Relaxed structures: P4/mbm Ta3B2(110) on Pnma BeAl2O4(010)

3 cells of Ta3B2(110) on 2 of BeAl2O4(010), with [1-10] along [001]; the film is strained by +1.2% and −4.7% in the plane and +0.9% along its normal. The learned potential PET-MAD placed the film on the substrate, for up to three pairs of terminations. DFT then relaxed up to 6 Å on each side of the interface, with the rest of the substrate held and the rest of the film rigid, and the same atoms of each slab alone.

The interface (48 Al, 36 B, 24 Be, 96 O and 54 Ta atoms), relaxed in r2SCAN+rVV10:
258
Lattice="8.8292 0 0 0 9.3773 0 0 0 44.8" pbc="T T F"
O 3.257 8.018 7.168
O 7.672 8.018 7.168
O 0.931 1.437 7.355
O 5.346 1.437 7.355
Al 4.34 9.311 7.402
Al 8.755 9.311 7.402
Be 1.858 0.814 8.534
Be 6.273 0.814 8.534
O 3.102 5.615 8.52
O 7.517 5.615 8.52
O 0.894 4.022 8.578
O 5.309 4.022 8.578
Al 2.436 7.301 8.605
Al 6.85 7.301 8.605
O 1.136 8.678 8.622
O 5.55 8.678 8.622
O 3.402 0.886 8.66
O 7.817 0.886 8.66
Be 0.144 5.353 8.743
Be 4.559 5.353 8.743
Al 0.092 2.456 8.757
Al 4.506 2.456 8.757
Al 2.172 4.665 9.782
Al 6.587 4.665 9.782
O 1.042 6.223 9.753
O 5.456 6.223 9.753
O 1.134 1.477 9.92
O 5.549 1.477 9.92
O 3.304 3.137 10.021
O 7.719 3.137 10.021
Al 0.002 9.361 10.017
Al 4.416 9.361 10.017
O 3.301 7.865 10.098
O 7.716 7.865 10.098
O 3.275 0.636 11.349
O 7.689 0.636 11.349
Al 2.188 2.153 11.339
Al 6.603 2.153 11.339
O 1.258 3.849 11.293
Be 4.104 3.845 11.306
O 5.673 3.849 11.293
Be 8.518 3.845 11.306
O 3.343 5.314 11.283
O 7.758 5.314 11.283
Al 0.031 6.799 11.297
Al 4.445 6.799 11.297
O 0.952 8.513 11.341
O 5.367 8.513 11.341
Be 2.506 8.518 11.358
Be 6.921 8.518 11.358
O 3.34 3.157 12.598
O 7.755 3.157 12.598
O 3.282 7.845 12.598
O 7.697 7.845 12.598
Al 0 0 12.682
Al 4.415 0 12.682
Al 2.207 4.689 12.682
Al 6.622 4.689 12.682
O 1.133 1.532 12.765
O 5.547 1.532 12.765
O 1.075 6.221 12.765
O 5.489 6.221 12.765
O 3.474 0.847 14.047
O 7.889 0.847 14.047
Be 1.916 0.871 14.047
Be 6.331 0.871 14.047
Al 4.392 2.556 14.047
Al 8.807 2.556 14.047
O 1.067 4.059 14.047
O 5.481 4.059 14.047
O 3.148 5.536 14.047
O 7.562 5.536 14.047
Be 0.291 5.56 14.047
Be 4.706 5.56 14.047
Al 2.23 7.244 14.047
Al 6.644 7.244 14.047
O 1.141 8.748 14.047
O 5.555 8.748 14.047
O 1.133 1.532 15.329
O 5.547 1.532 15.329
O 1.075 6.221 15.329
O 5.489 6.221 15.329
Al 0 0 15.412
Al 4.415 0 15.412
Al 2.207 4.689 15.412
Al 6.622 4.689 15.412
O 3.34 3.157 15.495
O 7.755 3.157 15.495
O 3.282 7.845 15.495
O 7.697 7.845 15.495
O 3.274 0.629 16.777
O 7.688 0.629 16.777
Al 2.185 2.133 16.777
Al 6.6 2.133 16.777
O 1.267 3.841 16.777
Be 4.123 3.818 16.777
O 5.681 3.841 16.777
Be 8.538 3.818 16.777
O 3.348 5.318 16.777
O 7.763 5.318 16.777
Al 0.022 6.821 16.777
Al 4.437 6.821 16.777
O 0.941 8.53 16.777
Be 2.499 8.506 16.777
O 5.355 8.53 16.777
Be 6.913 8.506 16.777
Al 0 0 18.142
Al 4.415 0 18.142
O 3.34 3.157 18.059
O 7.755 3.157 18.059
Al 2.207 4.689 18.142
Al 6.622 4.689 18.142
O 3.282 7.845 18.059
O 7.697 7.845 18.059
O 1.133 1.532 18.225
O 5.547 1.532 18.225
O 1.075 6.221 18.225
O 5.489 6.221 18.225
O 5.485 4.051 19.45
Be 1.891 0.831 19.517
O 3.46 0.84 19.524
Be 6.315 0.841 19.523
O 7.88 0.809 19.527
Al 0.006 2.539 19.471
Al 4.388 2.553 19.469
O 1.075 4.064 19.507
Be 0.321 5.521 19.497
Be 4.7 5.536 19.452
O 3.146 5.556 19.533
O 7.591 5.555 19.456
Al 2.218 7.239 19.504
Al 6.644 7.257 19.51
O 1.132 8.736 19.532
O 5.539 8.752 19.563
O 5.535 6.208 20.677
O 1.11 1.533 20.781
O 5.497 1.548 20.8
O 7.764 3.13 20.848
Al 6.669 4.662 20.758
O 1.088 6.215 20.796
O 3.354 3.232 20.868
Al 8.793 0.026 21.036
Al 4.361 0.063 21.012
Al 2.201 4.741 21.011
O 3.265 7.831 21.036
O 7.604 7.825 21.128
Al 2.304 2.243 22.043
Al 4.527 6.782 22.013
Al 6.693 2.188 22.07
O 5.697 3.859 22.082
O 7.825 5.272 22.062
Be 2.342 8.674 22.08
O 3.078 0.629 22.227
O 7.54 0.645 22.239
O 1.275 3.741 22.248
Be 8.588 3.746 22.183
Be 4.143 3.867 22.176
Al 0.029 6.834 22.181
O 3.479 5.356 22.32
O 0.897 8.431 22.262
Be 6.785 8.692 22.268
O 5.238 8.483 22.364
O 3.547 2.926 23.309
O 7.666 3.088 23.352
Al 6.696 4.75 23.37
O 5.648 6.294 23.477
O 0.04 6.515 23.974
Ta 4.953 8.344 24.58
Ta 4.49 2.078 24.773
Ta 4.383 5.106 24.767
Al 0.453 5.035 24.871
Ta 6.965 6.654 25.401
Ta 6.852 0.429 25.494
Ta 7.036 3.437 25.501
B 2.476 5.095 26.084
B 2.587 1.945 26.242
B 2.551 8.246 26.208
Ta 1.008 0.413 26.907
Ta 0.974 3.479 26.937
B 5.98 5.099 26.868
Ta 4.099 6.673 26.911
B 5.979 8.212 26.923
B 7.867 8.234 26.939
Ta 4.09 0.387 26.97
B 7.861 1.939 27.019
B 5.953 1.964 26.975
Ta 4.095 3.544 27.009
B 7.899 5.134 26.96
Ta 0.993 6.732 26.978
B 2.486 5.11 27.927
B 2.54 1.955 28.003
B 2.546 8.232 27.999
Ta 6.91 0.396 28.544
Ta 6.926 3.538 28.549
Ta 6.914 6.647 28.51
Ta 0.295 8.228 29.142
Ta 0.299 1.955 29.151
Ta 4.723 1.967 29.19
Ta 0.302 5.097 29.152
Ta 4.712 5.105 29.166
Ta 4.721 8.213 29.171
Ta 2.505 0.401 29.824
Ta 2.499 3.538 29.82
Ta 2.5 6.651 29.809
B 6.927 1.969 30.42
B 6.926 5.099 30.415
B 6.93 8.213 30.418
Ta 5.352 0.403 31.379
Ta 8.491 0.405 31.379
B 1.549 1.966 31.379
B 3.466 1.971 31.378
Ta 5.352 3.529 31.379
Ta 8.491 3.531 31.379
B 1.549 5.091 31.379
B 3.466 5.096 31.378
Ta 5.352 6.654 31.379
Ta 8.491 6.657 31.379
B 1.549 8.217 31.379
B 3.466 8.222 31.378
B 6.921 1.968 32.338
B 6.921 5.094 32.338
B 6.921 8.22 32.338
Ta 2.496 0.404 32.925
Ta 2.496 3.53 32.925
Ta 2.496 6.655 32.925
Ta 0.305 1.968 33.623
Ta 4.717 1.967 33.553
Ta 0.305 5.093 33.623
Ta 4.717 5.093 33.553
Ta 0.305 8.219 33.623
Ta 4.717 8.218 33.553
Ta 6.911 0.404 34.204
Ta 6.911 3.53 34.204
Ta 6.911 6.655 34.204
B 2.491 1.966 34.755
B 2.491 5.092 34.755
B 2.491 8.218 34.755
Ta 4.093 0.403 35.74
Ta 4.093 3.529 35.74
Ta 4.093 6.654 35.74
B 5.933 1.966 35.764
B 7.889 1.966 35.753
B 5.933 5.092 35.764
B 7.889 5.091 35.753
B 5.933 8.218 35.764
B 7.889 8.217 35.753
Ta 1.013 0.406 35.87
Ta 1.013 3.532 35.87
Ta 1.013 6.658 35.87
B 2.587 1.968 36.534
B 2.587 5.093 36.534
B 2.587 8.219 36.534
Ta 6.846 0.403 37.191
Ta 6.846 3.528 37.191
Ta 6.846 6.654 37.191
Ta 4.662 1.957 37.895
Ta 4.662 5.082 37.895
Ta 4.662 8.208 37.895

The strained slab of P4/mbm Ta3B2(110) alone (36 B and 54 Ta atoms), relaxed in r2SCAN+rVV10:
90
Lattice="8.8292 0 0 0 9.3773 0 0 0 26.88" pbc="T T F"
Ta 4.733 1.795 6.853
Ta 4.733 4.92 6.853
Ta 4.734 8.046 6.853
Ta 6.798 0.231 7.566
Ta 6.798 3.357 7.566
Ta 6.798 6.483 7.566
B 2.535 1.794 8.277
B 2.535 4.92 8.277
B 2.535 8.046 8.277
Ta 0.972 0.231 8.966
Ta 4.053 0.231 9.046
B 5.911 1.794 9.018
B 7.828 1.794 9.005
Ta 0.972 3.357 8.966
Ta 4.053 3.357 9.046
B 5.911 4.92 9.018
B 7.828 4.92 9.005
Ta 0.972 6.483 8.966
Ta 4.053 6.483 9.046
B 5.911 8.046 9.018
B 7.828 8.046 9.005
B 2.481 1.794 10.056
B 2.481 4.92 10.056
B 2.481 8.046 10.056
Ta 6.882 0.231 10.599
Ta 6.882 3.357 10.599
Ta 6.882 6.483 10.599
Ta 0.259 1.794 11.193
Ta 4.677 1.794 11.245
Ta 0.259 4.92 11.193
Ta 4.677 4.92 11.245
Ta 0.259 8.046 11.193
Ta 4.677 8.045 11.245
Ta 2.457 0.231 11.878
Ta 2.457 3.357 11.878
Ta 2.457 6.483 11.878
B 6.891 1.794 12.476
B 6.891 4.92 12.476
B 6.891 8.046 12.476
Ta 5.313 0.23 13.44
Ta 8.451 0.232 13.44
B 1.51 1.792 13.44
B 3.426 1.798 13.439
Ta 5.313 3.356 13.44
Ta 8.451 3.358 13.44
B 1.51 4.918 13.44
B 3.426 4.923 13.439
Ta 5.313 6.481 13.44
Ta 8.451 6.484 13.44
B 1.51 8.044 13.44
B 3.426 8.049 13.439
B 6.881 1.795 14.399
B 6.881 4.92 14.399
B 6.881 8.046 14.399
Ta 2.456 0.231 14.986
Ta 2.456 3.357 14.986
Ta 2.456 6.482 14.986
Ta 4.678 1.794 15.614
Ta 4.678 4.919 15.614
Ta 4.678 8.045 15.614
Ta 0.266 1.794 15.684
Ta 0.266 4.92 15.684
Ta 0.266 8.046 15.684
Ta 6.872 0.231 16.265
Ta 6.872 3.356 16.265
Ta 6.872 6.482 16.265
B 2.451 1.793 16.816
B 2.451 4.919 16.816
B 2.451 8.045 16.816
Ta 4.054 0.23 17.801
B 5.894 1.793 17.825
B 7.85 1.793 17.814
Ta 4.054 3.356 17.801
B 5.894 4.919 17.825
B 7.85 4.918 17.814
Ta 4.054 6.481 17.801
B 5.894 8.044 17.825
B 7.85 8.044 17.814
Ta 0.974 0.233 17.931
Ta 0.974 3.359 17.931
Ta 0.974 6.484 17.931
B 2.548 1.795 18.594
B 2.548 4.92 18.594
B 2.548 8.046 18.594
Ta 6.807 0.229 19.252
Ta 6.807 3.355 19.252
Ta 6.807 6.481 19.252
Ta 4.622 1.783 19.956
Ta 4.622 4.909 19.956
Ta 4.622 8.035 19.956

The interface (48 Al, 36 B, 24 Be, 96 O and 54 Ta atoms), relaxed in r2SCAN+rVV10:
258
Lattice="8.8292 0 0 0 9.3773 0 0 0 43.2" pbc="T T F"
O 3.257 8.018 6.526
O 7.672 8.018 6.526
O 0.931 1.437 6.712
O 5.346 1.437 6.712
Al 4.34 9.311 6.76
Al 8.755 9.311 6.76
Be 1.858 0.814 7.892
Be 6.273 0.814 7.892
O 0.894 4.022 7.936
O 5.309 4.022 7.936
O 3.102 5.615 7.878
O 7.517 5.615 7.878
O 3.402 0.886 8.018
O 7.817 0.886 8.018
Al 2.436 7.301 7.963
Al 6.85 7.301 7.963
O 1.136 8.678 7.98
O 5.55 8.678 7.98
Al 0.092 2.456 8.115
Al 4.506 2.456 8.115
Be 0.144 5.353 8.101
Be 4.559 5.353 8.101
Al 2.172 4.665 9.14
Al 6.587 4.665 9.14
O 1.042 6.223 9.11
O 5.456 6.223 9.11
O 1.134 1.477 9.278
O 5.549 1.477 9.278
O 3.304 3.137 9.379
O 7.719 3.137 9.379
Al 0.002 9.361 9.374
Al 4.416 9.361 9.374
O 3.301 7.865 9.456
O 7.716 7.865 9.456
O 3.343 5.314 10.641
O 7.758 5.314 10.641
O 3.275 0.636 10.707
O 7.689 0.636 10.707
Al 2.188 2.153 10.697
Al 6.603 2.153 10.697
O 1.258 3.849 10.65
Be 4.104 3.845 10.664
O 5.673 3.849 10.65
Be 8.518 3.845 10.664
Al 0.031 6.799 10.655
Al 4.445 6.799 10.655
O 0.952 8.513 10.699
Be 2.506 8.518 10.716
O 5.367 8.513 10.699
Be 6.921 8.518 10.716
Al 0 0 12.039
Al 4.415 0 12.039
O 3.34 3.157 11.956
O 7.755 3.157 11.956
Al 2.207 4.689 12.039
Al 6.622 4.689 12.039
O 3.282 7.845 11.956
O 7.697 7.845 11.956
O 1.133 1.532 12.123
O 5.547 1.532 12.123
O 1.075 6.221 12.123
O 5.489 6.221 12.123
O 3.474 0.847 13.405
O 7.889 0.847 13.405
Be 1.916 0.871 13.405
Be 6.331 0.871 13.405
Al 4.392 2.556 13.405
Al 8.807 2.556 13.405
O 1.067 4.059 13.405
O 5.481 4.059 13.405
O 3.148 5.536 13.405
O 7.562 5.536 13.405
Be 0.291 5.56 13.405
Be 4.706 5.56 13.405
Al 2.23 7.244 13.405
Al 6.644 7.244 13.405
O 1.141 8.748 13.405
O 5.555 8.748 13.405
O 1.133 1.532 14.686
O 5.547 1.532 14.686
O 1.075 6.221 14.686
O 5.489 6.221 14.686
Al 0 0 14.77
Al 4.415 0 14.77
Al 2.207 4.689 14.77
Al 6.622 4.689 14.77
O 3.34 3.157 14.853
O 7.755 3.157 14.853
O 3.282 7.845 14.853
O 7.697 7.845 14.853
O 3.274 0.629 16.135
O 7.688 0.629 16.135
Al 2.185 2.133 16.135
Al 6.6 2.133 16.135
O 1.267 3.841 16.135
Be 4.123 3.818 16.135
O 5.681 3.841 16.135
Be 8.538 3.818 16.135
O 3.348 5.318 16.135
O 7.763 5.318 16.135
Al 0.022 6.821 16.135
Al 4.437 6.821 16.135
O 0.941 8.53 16.135
Be 2.499 8.506 16.135
O 5.355 8.53 16.135
Be 6.913 8.506 16.135
O 3.34 3.157 17.416
O 7.755 3.157 17.416
O 3.282 7.845 17.416
O 7.697 7.845 17.416
Al 0 0 17.5
Al 4.415 0 17.5
Al 2.207 4.689 17.5
Al 6.622 4.689 17.5
O 1.133 1.532 17.583
O 5.547 1.532 17.583
O 1.075 6.221 17.583
O 5.489 6.221 17.583
Al 4.393 2.542 18.844
Al 8.816 2.537 18.836
O 1.074 4.053 18.838
O 5.484 4.052 18.848
Be 0.304 5.538 18.822
Be 4.716 5.547 18.827
O 7.577 5.545 18.846
O 3.162 5.557 18.844
O 3.464 0.844 18.887
Be 6.31 0.836 18.875
O 7.879 0.833 18.884
Be 1.898 0.853 18.89
Al 2.233 7.269 18.883
Al 6.637 7.266 18.878
O 1.133 8.759 18.911
O 5.545 8.755 18.885
O 5.511 1.571 20.144
O 1.093 6.211 20.086
O 5.512 6.202 20.079
O 1.089 1.573 20.16
Al 2.235 4.712 20.185
Al 6.628 4.693 20.184
O 3.361 3.207 20.281
O 7.759 3.181 20.264
Al 8.791 0.036 20.387
Al 4.373 0.061 20.392
O 3.241 7.838 20.435
O 7.655 7.823 20.433
Al 6.703 2.184 21.421
Al 2.26 2.218 21.483
O 1.254 3.91 21.516
O 7.775 5.293 21.543
Al 0.065 6.804 21.451
Al 4.6 6.868 21.504
Be 2.362 8.689 21.516
O 3.088 0.66 21.579
O 7.539 0.657 21.577
Be 4.104 3.83 21.649
O 5.678 3.789 21.593
Be 8.55 3.836 21.577
O 3.399 5.394 21.57
O 5.311 8.523 21.601
Be 6.804 8.665 21.625
O 0.874 8.44 21.66
O 7.822 3.041 22.834
O 3.18 3.174 22.789
Al 2.233 4.842 22.866
Al 6.526 4.793 22.869
O 5.642 6.311 22.867
O 0.906 6.232 23.04
Ta 0.097 8.043 24.437
Ta 8.814 1.766 24.461
Ta 0.026 4.906 24.612
Ta 6.503 6.549 24.802
Ta 2.331 3.232 24.896
Ta 2.253 0.212 24.965
Ta 6.664 0.181 24.982
Ta 6.636 3.276 25.035
Ta 2.257 6.476 25.021
Ta 4.486 1.726 25.797
Ta 4.446 4.879 25.775
Ta 4.433 8.04 25.797
B 0.046 0.199 26.239
B 0.067 3.301 26.275
B 0.029 6.476 26.267
Ta 1.601 1.751 27.223
Ta 7.319 1.751 27.236
B 3.473 3.321 27.232
B 5.44 3.323 27.246
Ta 1.602 4.883 27.22
Ta 7.304 4.896 27.21
B 3.478 6.448 27.241
B 5.441 6.45 27.221
Ta 1.603 8.018 27.228
Ta 7.312 8.019 27.209
B 3.473 0.197 27.251
B 5.445 0.197 27.257
B 0.043 0.192 28.195
B 0.04 3.325 28.196
B 0.045 6.45 28.192
Ta 4.459 1.762 28.818
Ta 4.457 4.887 28.809
Ta 4.457 8.007 28.818
Ta 2.245 0.197 29.442
Ta 6.673 0.194 29.44
Ta 2.25 3.323 29.439
Ta 6.669 3.324 29.438
Ta 2.249 6.448 29.438
Ta 6.667 6.449 29.434
Ta 0.044 1.759 30.083
Ta 0.044 4.885 30.083
Ta 0.044 8.011 30.083
B 4.46 0.197 30.692
B 4.46 3.322 30.692
B 4.46 6.448 30.692
B 1.004 0.2 31.649
B 7.916 0.195 31.65
Ta 2.89 1.758 31.649
Ta 6.029 1.76 31.65
B 1.004 3.326 31.649
B 7.916 3.321 31.65
Ta 2.89 4.884 31.649
Ta 6.029 4.886 31.65
B 7.916 6.446 31.65
B 1.004 6.452 31.649
Ta 2.89 8.01 31.649
Ta 6.029 8.012 31.65
B 4.458 0.198 32.606
B 4.458 3.324 32.606
B 4.458 6.45 32.606
Ta 0.045 1.759 33.203
Ta 0.045 4.885 33.203
Ta 0.045 8.011 33.203
Ta 2.233 0.196 33.851
Ta 6.686 0.196 33.852
Ta 2.233 3.321 33.851
Ta 6.686 3.322 33.852
Ta 2.233 6.447 33.851
Ta 6.686 6.448 33.852
Ta 4.459 1.758 34.533
Ta 4.459 4.883 34.533
Ta 4.459 8.009 34.533
B 0.046 0.196 35.009
B 0.046 3.322 35.009
B 0.046 6.448 35.009
B 3.491 0.195 35.916
B 5.43 0.197 35.914
B 3.491 3.321 35.916
B 5.43 3.323 35.914
B 3.491 6.447 35.916
B 5.43 6.449 35.914
Ta 1.604 1.758 36.109
Ta 7.315 1.759 36.111
Ta 1.604 4.884 36.109
Ta 7.315 4.885 36.111
Ta 1.604 8.01 36.109
Ta 7.315 8.011 36.111
B 0.049 0.197 36.741
B 0.049 3.323 36.741
B 0.049 6.449 36.741

The strained slab of P4/mbm Ta3B2(110) alone (36 B and 54 Ta atoms), relaxed in r2SCAN+rVV10:
90
Lattice="8.8292 0 0 0 9.3773 0 0 0 25.6" pbc="T T F"
Ta 0.087 1.763 6.69
Ta 0.087 4.889 6.69
Ta 0.087 8.014 6.69
Ta 2.264 0.2 7.113
Ta 6.739 0.2 7.113
Ta 2.264 3.326 7.113
Ta 6.739 3.326 7.113
Ta 2.264 6.452 7.113
Ta 6.739 6.452 7.113
Ta 4.502 1.763 7.914
Ta 4.502 4.889 7.914
Ta 4.502 8.014 7.914
B 0.087 0.2 8.432
B 0.087 3.326 8.432
B 0.087 6.452 8.432
B 3.523 0.2 9.37
B 5.48 0.2 9.37
Ta 1.658 1.763 9.377
Ta 7.346 1.763 9.377
B 3.523 3.326 9.37
B 5.48 3.326 9.37
Ta 1.658 4.889 9.377
Ta 7.346 4.889 9.377
B 3.523 6.452 9.37
B 5.48 6.452 9.37
Ta 1.658 8.014 9.377
Ta 7.346 8.014 9.377
B 0.087 0.2 10.354
B 0.087 3.326 10.354
B 0.087 6.452 10.354
Ta 4.502 1.763 10.955
Ta 4.502 4.889 10.955
Ta 4.502 8.014 10.955
Ta 2.295 0.2 11.588
Ta 6.708 0.2 11.588
Ta 2.295 3.326 11.588
Ta 6.708 3.326 11.588
Ta 2.295 6.451 11.588
Ta 6.708 6.452 11.588
Ta 0.087 1.763 12.232
Ta 0.087 4.888 12.232
Ta 0.087 8.014 12.232
B 4.502 0.2 12.841
B 4.502 3.326 12.841
B 4.502 6.451 12.841
B 1.046 0.204 13.798
B 7.958 0.198 13.799
Ta 2.933 1.762 13.798
Ta 6.071 1.764 13.799
B 1.046 3.329 13.798
B 7.958 3.324 13.799
Ta 2.933 4.887 13.798
Ta 6.071 4.89 13.799
B 7.958 6.45 13.799
B 1.046 6.455 13.798
Ta 2.933 8.013 13.798
Ta 6.071 8.015 13.799
B 4.501 0.202 14.755
B 4.501 3.327 14.755
B 4.501 6.453 14.755
Ta 0.087 1.763 15.352
Ta 0.087 4.889 15.352
Ta 0.087 8.014 15.352
Ta 2.276 0.199 16
Ta 6.728 0.2 16
Ta 2.276 3.325 16
Ta 6.728 3.325 16
Ta 2.276 6.451 16
Ta 6.728 6.451 16
Ta 4.502 1.761 16.682
Ta 4.502 4.887 16.682
Ta 4.502 8.013 16.682
B 0.089 0.2 17.158
B 0.089 3.325 17.158
B 0.089 6.451 17.158
B 3.533 0.199 18.065
B 5.473 0.2 18.063
B 3.533 3.325 18.065
B 5.473 3.326 18.063
B 3.533 6.45 18.065
B 5.473 6.452 18.063
Ta 1.647 1.762 18.259
Ta 7.357 1.762 18.26
Ta 1.647 4.887 18.259
Ta 7.357 4.888 18.26
Ta 1.647 8.013 18.259
Ta 7.357 8.014 18.26
B 0.091 0.2 18.89
B 0.091 3.326 18.89
B 0.091 6.452 18.89

The interface (48 Al, 36 B, 24 Be, 96 O and 54 Ta atoms), relaxed in r2SCAN+rVV10:
258
Lattice="8.8292 0 0 0 9.3773 0 0 0 43.2" pbc="T T F"
O 3.257 8.018 6.574
O 7.672 8.018 6.574
O 0.931 1.437 6.76
O 5.346 1.437 6.76
Al 4.34 9.311 6.808
Al 8.755 9.311 6.808
Be 1.858 0.814 7.94
Be 6.273 0.814 7.94
O 3.102 5.615 7.926
O 7.517 5.615 7.926
O 0.894 4.022 7.984
O 5.309 4.022 7.984
Al 2.436 7.301 8.011
Al 6.85 7.301 8.011
O 1.136 8.678 8.028
O 5.55 8.678 8.028
O 3.402 0.886 8.066
O 7.817 0.886 8.066
Be 0.144 5.353 8.149
Be 4.559 5.353 8.149
Al 0.092 2.456 8.163
Al 4.506 2.456 8.163
Al 2.172 4.665 9.188
Al 6.587 4.665 9.188
O 1.042 6.223 9.158
O 5.456 6.223 9.158
O 1.134 1.477 9.326
O 5.549 1.477 9.326
O 3.304 3.137 9.427
O 7.719 3.137 9.427
Al 0.002 9.361 9.422
Al 4.416 9.361 9.422
O 3.301 7.865 9.503
O 7.716 7.865 9.503
Al 2.188 2.153 10.745
Al 6.603 2.153 10.745
O 1.258 3.849 10.698
Be 4.104 3.845 10.711
O 5.673 3.849 10.698
Be 8.518 3.845 10.711
O 3.343 5.314 10.689
O 7.758 5.314 10.689
Al 0.031 6.799 10.703
Al 4.445 6.799 10.703
O 0.952 8.513 10.747
O 5.367 8.513 10.747
O 3.275 0.636 10.754
O 7.689 0.636 10.754
Be 2.506 8.518 10.764
Be 6.921 8.518 10.764
O 3.34 3.157 12.004
O 7.755 3.157 12.004
O 3.282 7.845 12.004
O 7.697 7.845 12.004
Al 0 0 12.087
Al 4.415 0 12.087
Al 2.207 4.689 12.087
Al 6.622 4.689 12.087
O 1.133 1.532 12.171
O 5.547 1.532 12.171
O 1.075 6.221 12.171
O 5.489 6.221 12.171
O 3.474 0.847 13.452
O 7.889 0.847 13.452
Be 1.916 0.871 13.452
Be 6.331 0.871 13.452
Al 4.392 2.556 13.452
Al 8.807 2.556 13.452
O 1.067 4.059 13.452
O 5.481 4.059 13.452
O 3.148 5.536 13.452
O 7.562 5.536 13.452
Be 0.291 5.56 13.452
Be 4.706 5.56 13.452
Al 2.23 7.244 13.452
Al 6.644 7.244 13.452
O 1.141 8.748 13.452
O 5.555 8.748 13.452
O 1.133 1.532 14.734
O 5.547 1.532 14.734
O 1.075 6.221 14.734
O 5.489 6.221 14.734
Al 0 0 14.817
Al 4.415 0 14.817
Al 2.207 4.689 14.817
Al 6.622 4.689 14.817
O 3.34 3.157 14.901
O 7.755 3.157 14.901
O 3.282 7.845 14.901
O 7.697 7.845 14.901
O 3.274 0.629 16.183
O 7.688 0.629 16.183
Al 2.185 2.133 16.183
Al 6.6 2.133 16.183
O 1.267 3.841 16.183
Be 4.123 3.818 16.183
O 5.681 3.841 16.183
Be 8.538 3.818 16.183
O 3.348 5.318 16.183
O 7.763 5.318 16.183
Al 0.022 6.821 16.183
Al 4.437 6.821 16.183
O 0.941 8.53 16.183
Be 2.499 8.506 16.183
O 5.355 8.53 16.183
Be 6.913 8.506 16.183
Al 0 0 17.548
Al 4.415 0 17.548
O 3.34 3.157 17.464
O 7.755 3.157 17.464
Al 2.207 4.689 17.548
Al 6.622 4.689 17.548
O 3.282 7.845 17.464
O 7.697 7.845 17.464
O 1.133 1.532 17.631
O 5.547 1.532 17.631
O 1.075 6.221 17.631
O 5.489 6.221 17.631
O 3.463 0.841 18.939
Be 6.31 0.845 18.924
O 7.88 0.834 18.934
Be 1.895 0.85 18.936
Al 4.386 2.546 18.895
Al 8.818 2.542 18.877
O 1.067 4.059 18.898
O 5.473 4.053 18.877
Be 0.289 5.535 18.871
Be 4.693 5.539 18.86
O 3.142 5.558 18.91
O 7.56 5.556 18.888
Al 2.214 7.257 18.912
Al 6.632 7.259 18.916
O 1.129 8.756 18.949
O 5.543 8.753 18.948
O 1.061 6.209 20.133
O 5.468 6.192 20.122
O 1.098 1.567 20.214
O 5.512 1.56 20.202
Al 6.597 4.697 20.217
O 3.347 3.235 20.302
O 7.752 3.211 20.257
Al 2.191 4.725 20.292
Al 4.378 0.049 20.447
Al 8.789 0.039 20.442
O 3.22 7.839 20.463
O 7.639 7.824 20.477
Al 2.326 2.239 21.499
Al 6.746 2.206 21.459
Al 0.096 6.811 21.529
Al 4.479 6.803 21.5
Be 2.332 8.716 21.499
Be 6.75 8.68 21.54
O 7.507 0.632 21.621
O 3.096 0.652 21.636
O 1.236 3.829 21.642
O 5.642 3.787 21.608
Be 8.534 3.856 21.594
O 7.707 5.366 21.564
Be 4.069 3.888 21.709
O 3.241 5.396 21.687
O 0.876 8.448 21.695
O 5.276 8.442 21.69
O 7.76 3.136 22.737
O 3.243 3.164 22.828
Al 6.591 4.718 22.859
O 5.292 6.047 22.918
Al 2.111 4.66 23.133
O 0.815 6.083 23.057
B 6.96 7.792 24.508
B 6.798 1.458 24.585
B 6.94 4.708 24.797
Ta 8.638 6.236 24.839
Ta 5.311 6.239 24.921
Ta 8.383 3.02 25.09
Ta 5.305 9.277 25.245
Ta 8.422 9.345 25.245
B 1.462 1.514 25.336
Ta 5.247 3.053 25.257
B 1.54 4.543 25.291
B 3.383 4.625 25.349
B 3.416 7.76 25.323
B 3.392 1.51 25.424
B 1.514 7.787 25.39
B 6.863 1.507 26.325
B 6.865 7.761 26.275
B 6.807 4.578 26.398
Ta 2.451 6.204 26.722
Ta 2.436 3.045 26.793
Ta 2.445 9.316 26.761
Ta 0.232 4.643 27.394
Ta 4.643 4.634 27.446
Ta 0.221 7.725 27.438
Ta 4.665 7.734 27.447
Ta 0.229 1.498 27.47
Ta 4.666 1.492 27.471
Ta 6.862 3.056 28.111
Ta 6.859 6.188 28.123
Ta 6.862 9.306 28.096
B 2.438 1.491 28.698
B 2.435 4.62 28.683
B 2.444 7.751 28.684
Ta 0.879 3.06 29.65
Ta 0.884 6.181 29.643
Ta 4.004 6.184 29.649
B 5.887 1.492 29.673
B 7.826 1.489 29.675
Ta 3.995 3.058 29.658
B 5.886 4.617 29.669
B 7.83 4.622 29.666
B 5.888 7.75 29.668
B 7.829 7.747 29.669
Ta 0.883 9.306 29.659
Ta 3.999 9.309 29.658
B 2.441 1.495 30.625
B 2.441 4.62 30.625
B 2.441 7.746 30.625
Ta 6.855 3.056 31.234
Ta 6.855 6.182 31.234
Ta 6.855 9.308 31.234
Ta 0.234 1.493 31.869
Ta 4.649 1.494 31.869
Ta 0.234 4.619 31.869
Ta 4.649 4.62 31.869
Ta 0.234 7.745 31.869
Ta 4.649 7.745 31.869
Ta 2.441 3.056 32.475
Ta 2.441 6.182 32.475
Ta 2.441 9.308 32.475
B 6.856 1.493 33.1
B 6.856 4.619 33.1
B 6.856 7.744 33.1
B 1.47 1.494 34.069
B 3.413 1.494 34.067
Ta 5.283 3.056 34.062
Ta 8.43 3.056 34.061
B 1.47 4.619 34.069
B 3.413 4.619 34.067
Ta 5.283 6.182 34.062
Ta 8.43 6.182 34.061
B 1.47 7.745 34.069
B 3.413 7.745 34.067
Ta 5.283 9.307 34.062
Ta 8.43 9.307 34.061
B 6.856 1.493 35.015
B 6.856 4.619 35.015
B 6.856 7.745 35.015
Ta 2.442 3.056 35.533
Ta 2.442 6.182 35.533
Ta 2.442 9.308 35.533
Ta 0.233 1.495 36.356
Ta 4.652 1.494 36.357
Ta 0.233 4.621 36.356
Ta 4.652 4.62 36.357
Ta 0.233 7.747 36.356
Ta 4.652 7.745 36.357
Ta 6.856 3.058 36.756
Ta 6.856 6.184 36.756
Ta 6.856 9.31 36.756
